Relaxed structures from a DFT study of the Frank–Shockley partial in ZnO (P63mc)

They can include metastable forms and reference structures, such as a clean host or a free molecule. Learned potentials proposed many of the starting structures, and made any amorphous part.

A clean dipole's atoms and cell (178 O and 178 Zn atoms), relaxed in r2SCAN:
356
Lattice="17.726 -19.398 0 15.7454 19.398 0 0 0 6.4705" pbc="T T T"
Zn 17.385 -17.828 0
O 17.572 -15.842 0
Zn 19.446 -15.216 0
O 13.916 -13.171 0
O 19.578 -13.228 0
Zn 17.695 -12.647 0
Zn 12.113 -12.359 0
Zn 23.235 -12.334 0
O 17.804 -10.668 0
O 12.151 -10.357 0
O 23.361 -10.352 0
Zn 14.078 -9.982 0
Zn 19.657 -9.981 0
Zn 25.124 -9.383 0
O 14.117 -8.007 0
O 19.744 -8.012 0
Zn 12.286 -7.353 0
Zn 17.868 -7.429 0
O 25.307 -7.408 0
O 8.408 -7.325 0
Zn 23.385 -6.977 0
Zn 6.567 -6.54 0
O 17.891 -5.475 0
O 12.312 -5.377 0
O 23.505 -5.018 0
Zn 14.23 -4.891 0
Zn 19.729 -4.709 0
O 6.596 -4.511 0
Zn 8.482 -4.334 0
O 28.91 -4.287 0
Zn 25.188 -3.894 0
O 14.182 -2.938 0
O 19.644 -2.782 0
Zn 12.378 -2.372 0
O 8.667 -2.163 0.001
Zn 17.798 -2.185 0
O 25.256 -1.867 0
Zn 23.252 -1.724 0
O 3.222 -1.609 0
O 30.917 -1.609 0
Zn 1.319 -1.003 0
Zn 7.007 -1.003 0
Zn 29.001 -1.001 0
O 11.7 -0.513 0
O 17.004 -0.351 0
Zn 13.609 0.284 0
Zn 18.871 0.417 0
O 1.565 0.987 0
O 7.343 1.019 0
O 29.271 0.991 0
Zn 5.406 1.661 0
Zn 27.388 1.673 0
O 12.977 2.134 0
O 18.462 2.336 0
O 23.966 2.405 0
Zn 11.051 2.617 0
Zn 22.114 2.783 0
Zn 16.63 2.95 0
O 5.505 3.654 0
O 27.641 3.692 0
Zn 29.529 4.225 0
O 10.975 4.529 0
Zn 7.282 4.561 0
O 22.093 4.786 0
Zn 24.079 4.754 0
O 16.509 4.893 0
Zn 12.785 5.361 0
Zn 18.391 5.509 0
O 7.419 6.551 0
O 24.08 6.886 0
O 12.854 7.314 0
O 18.412 7.468 0
Zn 22.281 7.674 0
Zn 10.938 7.781 0
Zn 16.559 8.09 0
O 22.242 9.698 0
O 11.029 9.758 0
Zn 24.147 10.036 0
O 16.607 10.06 0
Zn 12.844 10.571 0
Zn 18.501 10.614 0
O 12.985 12.55 0
O 18.601 12.6 0
Zn 11.092 13.119 0
Zn 16.737 13.231 0
O 16.858 15.221 0
Zn 13.043 15.802 0
Zn 18.742 15.794 0
O 14.725 -15.815 1.614
O 20.415 -15.815 1.618
Zn 16.609 -15.243 1.616
O 16.746 -13.254 1.618
O 22.388 -13.118 1.618
Zn 14.886 -12.615 1.617
Zn 20.492 -12.557 1.618
O 14.983 -10.627 1.618
O 20.608 -10.576 1.618
Zn 16.874 -10.056 1.617
O 9.313 -10.025 1.61
Zn 11.226 -9.721 1.617
Zn 22.415 -9.748 1.618
O 16.943 -8.086 1.616
O 22.544 -7.771 1.619
O 11.235 -7.71 1.618
Zn 15.097 -7.456 1.617
Zn 20.625 -7.294 1.616
Zn 9.412 -6.969 1.619
Zn 26.064 -6.515 1.617
O 15.115 -5.501 1.617
O 20.668 -5.344 1.616
O 9.422 -4.894 1.619
Zn 11.41 -4.841 1.618
Zn 16.985 -4.839 1.615
Zn 22.472 -4.516 1.608
O 26.148 -4.521 1.619
O 3.926 -4.241 1.618
Zn 5.803 -3.677 1.619
Zn 27.944 -3.648 1.618
O 11.432 -2.868 1.619
O 16.884 -2.897 1.61
O 22.441 -2.603 1.591
Zn 9.632 -2.33 1.619
Zn 15.07 -2.265 1.614
O 6.07 -1.674 1.618
O 28.04 -1.657 1.619
Zn 4.183 -0.997 1.618
Zn 26.109 -1.005 1.616
Zn 31.899 -1.006 1.617
O 14.367 -0.403 1.62
O 19.655 -0.267 1.588
Zn 11.043 0.152 1.617
Zn 16.248 0.35 1.625
Zn 21.602 0.464 1.618
O 4.454 0.997 1.618
O 26.452 1.003 1.618
O 32.145 0.982 1.617
Zn 2.54 1.598 1.618
Zn 30.247 1.591 1.616
O 10.175 1.808 1.617
Zn 8.17 1.914 1.618
O 15.741 2.252 1.618
O 21.179 2.371 1.64
Zn 13.886 2.858 1.618
Zn 19.358 2.953 1.628
O 8.237 3.931 1.618
Zn 4.54 4.287 1.618
Zn 26.837 4.518 1.629
O 13.747 4.787 1.618
O 19.282 4.908 1.622
Zn 9.948 5.013 1.618
Zn 21.206 5.346 1.614
Zn 15.596 5.509 1.619
O 26.902 6.541 1.618
O 10.115 6.978 1.618
O 21.228 7.328 1.617
Zn 25.069 7.332 1.595
Zn 8.2 7.428 1.618
O 15.627 7.463 1.619
Zn 13.74 8.013 1.618
Zn 19.395 7.997 1.615
O 8.324 9.402 1.619
O 13.803 9.983 1.618
O 19.41 9.975 1.617
Zn 10.085 10.372 1.618
Zn 21.33 10.352 1.61
Zn 15.663 10.656 1.618
O 10.244 12.353 1.618
O 21.372 12.356 1.616
O 15.785 12.635 1.618
Zn 13.901 13.212 1.618
Zn 19.565 13.158 1.618
O 14.016 15.2 1.617
Zn 15.895 15.817 1.618
O 16.084 17.805 1.618
Zn 20.54 -2.043 1.65
Zn 24.788 2.16 1.657
O 24.952 4.294 1.689
Zn 17.383 -17.828 3.235
O 17.569 -15.841 3.235
Zn 19.444 -15.216 3.235
O 13.916 -13.169 3.235
O 19.577 -13.229 3.235
Zn 17.694 -12.646 3.235
Zn 12.111 -12.355 3.235
Zn 23.235 -12.334 3.235
O 17.804 -10.667 3.235
O 12.15 -10.354 3.235
O 23.361 -10.352 3.235
Zn 14.078 -9.982 3.235
Zn 19.657 -9.979 3.235
Zn 25.122 -9.378 3.235
O 14.118 -8.007 3.235
O 19.744 -8.009 3.235
Zn 12.287 -7.354 3.235
Zn 17.864 -7.434 3.235
O 25.3 -7.401 3.235
O 8.411 -7.335 3.235
Zn 23.379 -6.965 3.235
Zn 6.569 -6.554 3.235
O 17.88 -5.48 3.235
O 12.315 -5.377 3.235
O 23.49 -5.002 3.235
Zn 14.233 -4.89 3.235
Zn 19.722 -4.736 3.235
O 6.594 -4.519 3.236
Zn 8.479 -4.336 3.236
O 28.91 -4.287 3.235
Zn 25.187 -3.901 3.235
O 14.188 -2.937 3.235
O 19.607 -2.809 3.235
Zn 12.383 -2.372 3.235
O 8.664 -2.166 3.236
Zn 17.766 -2.2 3.235
O 25.229 -1.859 3.235
Zn 23.255 -1.756 3.235
O 3.221 -1.609 3.235
O 30.922 -1.612 3.235
Zn 1.318 -1.002 3.235
Zn 7.007 -1.001 3.236
Zn 29.008 -1.006 3.235
O 11.696 -0.515 3.235
O 21.939 -0.422 3.234
O 17.035 -0.349 3.235
Zn 13.602 0.284 3.235
Zn 18.933 0.376 3.235
O 1.564 0.987 3.235
O 7.343 1.019 3.235
O 29.281 0.984 3.235
Zn 5.406 1.662 3.235
Zn 27.403 1.662 3.235
O 23.829 1.844 3.236
O 12.975 2.134 3.236
O 18.46 2.297 3.235
Zn 11.049 2.617 3.235
Zn 22.207 2.828 3.235
Zn 16.639 2.943 3.235
O 5.505 3.654 3.235
O 27.668 3.677 3.235
Zn 29.544 4.227 3.235
O 10.974 4.53 3.235
Zn 7.283 4.561 3.235
O 22.116 4.792 3.235
O 16.51 4.887 3.235
Zn 24.064 5.013 3.235
Zn 12.784 5.361 3.236
Zn 18.386 5.52 3.236
O 7.419 6.55 3.235
O 24.076 7.021 3.235
O 12.853 7.314 3.235
O 18.414 7.476 3.236
Zn 22.242 7.729 3.236
Zn 10.938 7.781 3.235
Zn 16.56 8.094 3.236
O 22.238 9.734 3.235
O 11.029 9.758 3.235
Zn 24.156 10.015 3.235
O 16.609 10.063 3.236
Zn 12.844 10.571 3.235
Zn 18.505 10.612 3.236
O 12.986 12.551 3.235
O 18.602 12.599 3.235
Zn 11.092 13.12 3.235
Zn 16.737 13.23 3.235
O 16.857 15.22 3.235
Zn 13.044 15.8 3.235
Zn 18.741 15.794 3.235
Zn 20.54 -2.042 4.82
Zn 16.248 0.35 4.846
Zn 24.788 2.16 4.814
O 21.179 2.371 4.83
Zn 19.358 2.953 4.843
O 24.952 4.294 4.782
Zn 26.837 4.518 4.842
O 19.282 4.908 4.849
O 14.725 -15.815 4.856
O 20.415 -15.815 4.853
Zn 16.609 -15.243 4.854
O 16.746 -13.254 4.853
O 22.388 -13.118 4.853
Zn 14.886 -12.615 4.853
Zn 20.492 -12.557 4.853
O 14.983 -10.627 4.853
O 20.608 -10.576 4.852
Zn 16.874 -10.056 4.853
O 9.313 -10.025 4.861
Zn 11.226 -9.721 4.854
Zn 22.415 -9.748 4.852
O 16.943 -8.086 4.854
O 22.544 -7.771 4.852
O 11.235 -7.71 4.853
Zn 15.097 -7.456 4.853
Zn 20.625 -7.294 4.854
Zn 9.412 -6.969 4.852
Zn 26.064 -6.515 4.854
O 15.115 -5.501 4.854
O 20.668 -5.344 4.854
O 9.422 -4.893 4.853
Zn 11.41 -4.841 4.852
Zn 16.985 -4.839 4.855
Zn 22.472 -4.516 4.862
O 26.148 -4.521 4.851
O 3.926 -4.241 4.853
Zn 5.803 -3.677 4.852
Zn 27.944 -3.648 4.853
O 11.432 -2.868 4.852
O 16.884 -2.897 4.86
O 22.441 -2.603 4.879
Zn 9.632 -2.33 4.852
Zn 15.07 -2.265 4.856
O 6.07 -1.674 4.853
O 28.04 -1.657 4.851
Zn 4.183 -0.997 4.853
Zn 26.109 -1.005 4.855
Zn 31.9 -1.006 4.853
O 14.367 -0.403 4.851
O 19.655 -0.266 4.882
Zn 11.043 0.152 4.853
Zn 21.602 0.464 4.85
O 4.454 0.997 4.853
O 26.452 1.003 4.853
O 32.145 0.982 4.853
Zn 2.54 1.598 4.853
Zn 30.247 1.591 4.854
O 10.175 1.808 4.853
Zn 8.17 1.914 4.853
O 15.741 2.252 4.853
Zn 13.886 2.858 4.852
O 8.237 3.931 4.853
Zn 4.54 4.287 4.853
O 13.747 4.787 4.853
Zn 9.948 5.013 4.853
Zn 21.206 5.346 4.856
Zn 15.596 5.509 4.852
O 26.902 6.541 4.853
O 10.115 6.978 4.853
O 21.228 7.328 4.854
Zn 25.069 7.332 4.875
Zn 8.2 7.428 4.852
O 15.627 7.463 4.852
Zn 13.74 8.013 4.853
Zn 19.395 7.997 4.856
O 8.324 9.402 4.852
O 13.803 9.983 4.853
O 19.41 9.975 4.855
Zn 10.085 10.372 4.853
Zn 21.33 10.352 4.861
Zn 15.663 10.656 4.853
O 10.244 12.353 4.853
O 21.372 12.356 4.855
O 15.785 12.635 4.853
Zn 13.901 13.212 4.853
Zn 19.565 13.158 4.853
O 14.016 15.2 4.854
Zn 15.895 15.817 4.853
O 16.084 17.805 4.853
O 22.406 -0.039 6.469

A clean dipole's atoms and cell (178 O and 178 Zn atoms), relaxed in r2SCAN:
356
Lattice="17.6661 -19.3867 0 15.8233 19.3867 0 0 0 6.4705" pbc="T T T"
Zn 16.869 -17.814 0.009
O 17.064 -15.829 0.009
Zn 18.941 -15.206 0.009
O 13.42 -13.155 0.009
O 19.084 -13.219 0.009
Zn 17.201 -12.636 0.009
Zn 11.615 -12.343 0.009
Zn 22.744 -12.326 0.009
O 17.32 -10.657 0.009
O 11.662 -10.342 0.009
O 22.878 -10.345 0.009
Zn 13.591 -9.974 0.009
Zn 19.174 -9.97 0.009
Zn 24.64 -9.37 0.009
O 13.639 -7.999 0.009
O 19.269 -8.001 0.009
Zn 11.806 -7.351 0.009
Zn 17.389 -7.428 0.009
O 24.828 -7.394 0.009
O 7.926 -7.33 0.009
Zn 22.907 -6.957 0.009
Zn 6.082 -6.553 0.009
Zn 28.347 -6.27 0.009
O 17.413 -5.474 0.009
O 11.843 -5.373 0.009
O 23.026 -4.993 0.009
Zn 13.762 -4.889 0.009
Zn 19.256 -4.732 0.009
O 6.117 -4.519 0.009
Zn 8.001 -4.337 0.009
O 28.448 -4.279 0.009
Zn 24.725 -3.893 0.009
Zn 30.309 -3.592 0.009
O 13.723 -2.936 0.009
O 19.149 -2.803 0.009
Zn 11.916 -2.377 0.009
O 8.195 -2.169 0.009
Zn 17.306 -2.199 0.009
O 24.776 -1.851 0.009
Zn 22.802 -1.75 0.009
O 2.755 -1.608 0.009
O 30.472 -1.606 0.009
Zn 6.541 -1.002 0.009
Zn 28.558 -0.999 0.009
O 11.245 -0.516 0.008
O 21.493 -0.41 0.009
O 16.589 -0.344 0.009
Zn 13.15 0.282 0.009
Zn 18.487 0.378 0.009
O 1.109 0.988 0.009
O 6.891 1.017 0.009
O 28.842 0.99 0.009
Zn 4.953 1.66 0.009
Zn 26.964 1.668 0.009
O 23.394 1.853 0.009
O 12.528 2.134 0.009
O 18.018 2.3 0.009
Zn 10.601 2.613 0.009
Zn 21.768 2.829 0.009
Zn 16.196 2.943 0.009
O 5.062 3.651 0.009
O 27.24 3.682 0.009
Zn 29.117 4.23 0.009
O 10.533 4.526 0.009
Zn 6.841 4.557 0.009
O 21.685 4.794 0.009
O 16.073 4.887 0.009
Zn 23.632 5.014 0.009
Zn 12.344 5.358 0.009
Zn 17.949 5.519 0.009
O 6.987 6.546 0.009
O 23.653 7.022 0.009
O 12.422 7.311 0.009
O 17.985 7.475 0.009
Zn 21.817 7.725 0.009
Zn 10.507 7.778 0.009
Zn 16.13 8.091 0.009
O 21.822 9.73 0.009
O 10.607 9.755 0.009
Zn 23.74 10.009 0.009
O 16.188 10.06 0.009
Zn 12.423 10.568 0.009
Zn 18.085 10.606 0.009
O 12.574 12.547 0.009
O 18.191 12.593 0.009
Zn 16.327 13.223 0.009
O 16.456 15.214 0.009
Zn 18.341 15.785 0.009
Zn 16.675 18.386 0.009
O 19.911 -15.804 1.626
Zn 16.105 -15.231 1.628
O 16.251 -13.242 1.627
O 21.896 -13.11 1.627
Zn 14.391 -12.604 1.627
Zn 20 -12.548 1.626
O 14.497 -10.616 1.626
O 20.125 -10.568 1.626
Zn 16.389 -10.048 1.627
Zn 10.736 -9.713 1.628
Zn 21.933 -9.74 1.626
O 16.466 -8.079 1.628
O 22.071 -7.764 1.625
O 10.752 -7.702 1.627
Zn 14.619 -7.452 1.627
Zn 20.153 -7.287 1.628
Zn 8.927 -6.967 1.626
O 27.499 -7.037 1.626
Zn 25.593 -6.507 1.627
O 14.646 -5.496 1.627
O 20.204 -5.336 1.628
O 8.947 -4.891 1.626
Zn 10.935 -4.842 1.626
Zn 16.516 -4.836 1.629
Zn 22.008 -4.508 1.636
O 25.686 -4.513 1.625
Zn 5.325 -3.677 1.625
Zn 27.482 -3.64 1.627
O 10.963 -2.868 1.625
O 16.422 -2.893 1.634
Zn 9.161 -2.336 1.625
Zn 14.607 -2.266 1.629
Zn 20.083 -2.04 1.594
O 5.604 -1.674 1.626
O 27.589 -1.65 1.625
Zn 3.717 -0.996 1.627
Zn 25.658 -0.997 1.628
Zn 31.451 -1.002 1.627
O 13.918 -0.401 1.624
Zn 10.589 0.146 1.627
Zn 15.798 0.351 1.619
Zn 21.154 0.469 1.627
O 4 0.996 1.626
O 26.013 1.009 1.627
O 31.707 0.986 1.627
Zn 2.086 1.598 1.626
Zn 29.809 1.595 1.628
O 9.725 1.806 1.627
Zn 7.72 1.911 1.627
Zn 24.351 2.168 1.587
O 15.297 2.253 1.626
O 20.739 2.378 1.605
Zn 13.441 2.856 1.626
Zn 18.916 2.955 1.616
O 30.043 3.587 1.63
O 7.795 3.928 1.627
Zn 4.098 4.284 1.626
O 24.525 4.301 1.555
Zn 26.409 4.522 1.615
O 13.308 4.786 1.626
O 18.847 4.91 1.622
Zn 9.508 5.009 1.627
Zn 20.772 5.346 1.63
Zn 15.157 5.507 1.625
O 26.482 6.545 1.626
O 9.684 6.974 1.627
O 20.801 7.328 1.627
Zn 24.646 7.329 1.649
Zn 7.769 7.425 1.626
O 15.197 7.461 1.625
Zn 13.31 8.01 1.626
Zn 18.967 7.994 1.63
O 7.901 9.399 1.625
O 24.646 9.371 1.635
O 13.382 9.98 1.627
O 18.992 9.971 1.628
Zn 20.912 10.345 1.635
Zn 9.664 10.369 1.627
Zn 15.242 10.651 1.627
O 20.962 12.348 1.629
O 15.374 12.63 1.627
Zn 19.156 13.149 1.627
Zn 13.49 13.207 1.627
O 19.271 15.148 1.627
O 13.614 15.196 1.627
Zn 15.494 15.81 1.627
O 15.694 17.798 1.627
O 21.984 -2.594 1.653
O 19.21 -0.26 1.657
Zn 16.87 -17.815 3.244
O 17.067 -15.829 3.244
Zn 18.943 -15.205 3.244
O 13.42 -13.158 3.244
O 19.085 -13.219 3.244
Zn 17.201 -12.637 3.244
Zn 11.617 -12.347 3.244
Zn 22.743 -12.326 3.244
O 17.32 -10.659 3.244
O 11.664 -10.346 3.244
O 22.878 -10.344 3.244
Zn 13.592 -9.974 3.244
Zn 19.174 -9.973 3.244
Zn 24.642 -9.375 3.244
O 13.638 -7.999 3.244
O 19.27 -8.004 3.244
Zn 11.806 -7.35 3.244
Zn 17.393 -7.423 3.244
O 24.835 -7.4 3.244
O 7.922 -7.32 3.244
Zn 22.913 -6.969 3.244
Zn 6.08 -6.538 3.244
Zn 28.347 -6.271 3.244
O 17.424 -5.469 3.244
O 11.84 -5.373 3.244
O 23.042 -5.011 3.244
Zn 13.759 -4.89 3.244
Zn 19.262 -4.705 3.244
O 6.119 -4.51 3.244
Zn 8.004 -4.335 3.244
O 28.448 -4.28 3.244
Zn 24.726 -3.886 3.244
Zn 30.308 -3.59 3.244
O 13.717 -2.937 3.244
O 19.184 -2.777 3.244
Zn 11.911 -2.377 3.244
O 8.198 -2.166 3.244
Zn 17.337 -2.184 3.244
O 24.804 -1.859 3.244
Zn 22.799 -1.716 3.244
O 2.755 -1.607 3.244
O 30.467 -1.603 3.244
Zn 6.542 -1.004 3.244
Zn 28.552 -0.994 3.244
O 11.249 -0.514 3.244
O 16.556 -0.347 3.244
O 21.971 -0.023 3.244
Zn 13.157 0.281 3.244
Zn 18.421 0.42 3.244
O 1.11 0.988 3.244
O 6.89 1.016 3.244
O 28.833 0.996 3.244
Zn 4.953 1.659 3.244
Zn 26.95 1.679 3.244
O 12.531 2.133 3.244
O 18.019 2.34 3.244
O 23.53 2.421 3.244
Zn 10.604 2.613 3.244
Zn 21.676 2.786 3.244
Zn 16.185 2.95 3.244
O 5.061 3.651 3.244
O 27.214 3.697 3.244
Zn 29.101 4.228 3.244
O 10.534 4.526 3.244
Zn 6.841 4.558 3.244
O 21.661 4.791 3.244
Zn 23.648 4.754 3.244
O 16.072 4.894 3.244
Zn 12.345 5.358 3.244
Zn 17.954 5.508 3.244
O 6.987 6.547 3.244
O 23.657 6.887 3.244
O 12.423 7.311 3.244
O 17.983 7.466 3.244
Zn 21.856 7.668 3.244
Zn 10.507 7.778 3.244
Zn 16.13 8.087 3.244
O 21.827 9.693 3.244
O 10.606 9.755 3.244
Zn 23.731 10.029 3.244
O 16.186 10.056 3.244
Zn 12.423 10.567 3.244
Zn 18.081 10.608 3.244
O 12.574 12.546 3.244
O 18.19 12.594 3.244
Zn 16.327 13.225 3.244
O 16.457 15.215 3.244
Zn 18.342 15.785 3.244
Zn 16.676 18.386 3.244
O 21.984 -2.595 4.834
O 19.21 -0.26 4.831
Zn 24.646 7.329 4.84
O 19.911 -15.804 4.862
Zn 16.105 -15.231 4.86
O 16.251 -13.242 4.862
O 21.896 -13.11 4.862
Zn 14.391 -12.604 4.861
Zn 20 -12.548 4.862
O 14.497 -10.616 4.862
O 20.125 -10.568 4.862
Zn 16.389 -10.048 4.861
Zn 10.736 -9.713 4.861
Zn 21.933 -9.74 4.862
O 16.466 -8.079 4.86
O 22.071 -7.764 4.863
O 10.752 -7.702 4.862
Zn 14.619 -7.452 4.861
Zn 20.152 -7.287 4.86
Zn 8.927 -6.967 4.863
O 27.499 -7.038 4.862
Zn 25.593 -6.507 4.861
O 14.646 -5.496 4.861
O 20.204 -5.336 4.86
O 8.947 -4.89 4.862
Zn 10.935 -4.842 4.862
Zn 16.516 -4.836 4.859
Zn 22.008 -4.509 4.852
O 25.686 -4.513 4.863
Zn 5.325 -3.677 4.863
Zn 27.482 -3.64 4.862
O 10.963 -2.868 4.862
O 16.422 -2.893 4.854
Zn 9.161 -2.336 4.863
Zn 14.607 -2.266 4.858
Zn 20.083 -2.04 4.894
O 5.604 -1.674 4.862
O 27.589 -1.65 4.864
Zn 3.717 -0.996 4.862
Zn 25.658 -0.997 4.86
Zn 31.451 -1.002 4.861
O 13.918 -0.401 4.864
Zn 10.59 0.146 4.861
Zn 15.798 0.351 4.869
Zn 21.154 0.468 4.861
O 4 0.996 4.862
O 26.013 1.009 4.862
O 31.707 0.986 4.861
Zn 2.086 1.598 4.862
Zn 29.809 1.595 4.86
O 9.725 1.806 4.861
Zn 7.72 1.911 4.861
Zn 24.351 2.168 4.901
O 15.297 2.253 4.862
O 20.738 2.378 4.884
Zn 13.441 2.856 4.862
Zn 18.916 2.955 4.872
O 30.043 3.587 4.858
O 7.795 3.928 4.862
Zn 4.098 4.284 4.862
O 24.525 4.301 4.933
Zn 26.409 4.522 4.873
O 13.308 4.786 4.862
O 18.847 4.91 4.866
Zn 9.508 5.009 4.861
Zn 20.772 5.346 4.859
Zn 15.157 5.507 4.863
O 26.482 6.545 4.862
O 9.684 6.974 4.862
O 20.801 7.328 4.861
Zn 7.769 7.425 4.862
O 15.197 7.461 4.863
Zn 13.31 8.01 4.862
Zn 18.967 7.994 4.859
O 7.901 9.399 4.863
O 24.646 9.371 4.854
O 13.382 9.98 4.862
O 18.992 9.971 4.86
Zn 20.912 10.345 4.854
Zn 9.664 10.369 4.862
Zn 15.242 10.651 4.862
O 20.962 12.348 4.859
O 15.374 12.63 4.862
Zn 19.156 13.149 4.862
Zn 13.49 13.207 4.861
O 19.271 15.148 4.862
O 13.614 15.196 4.861
Zn 15.494 15.81 4.862
O 15.694 17.798 4.862
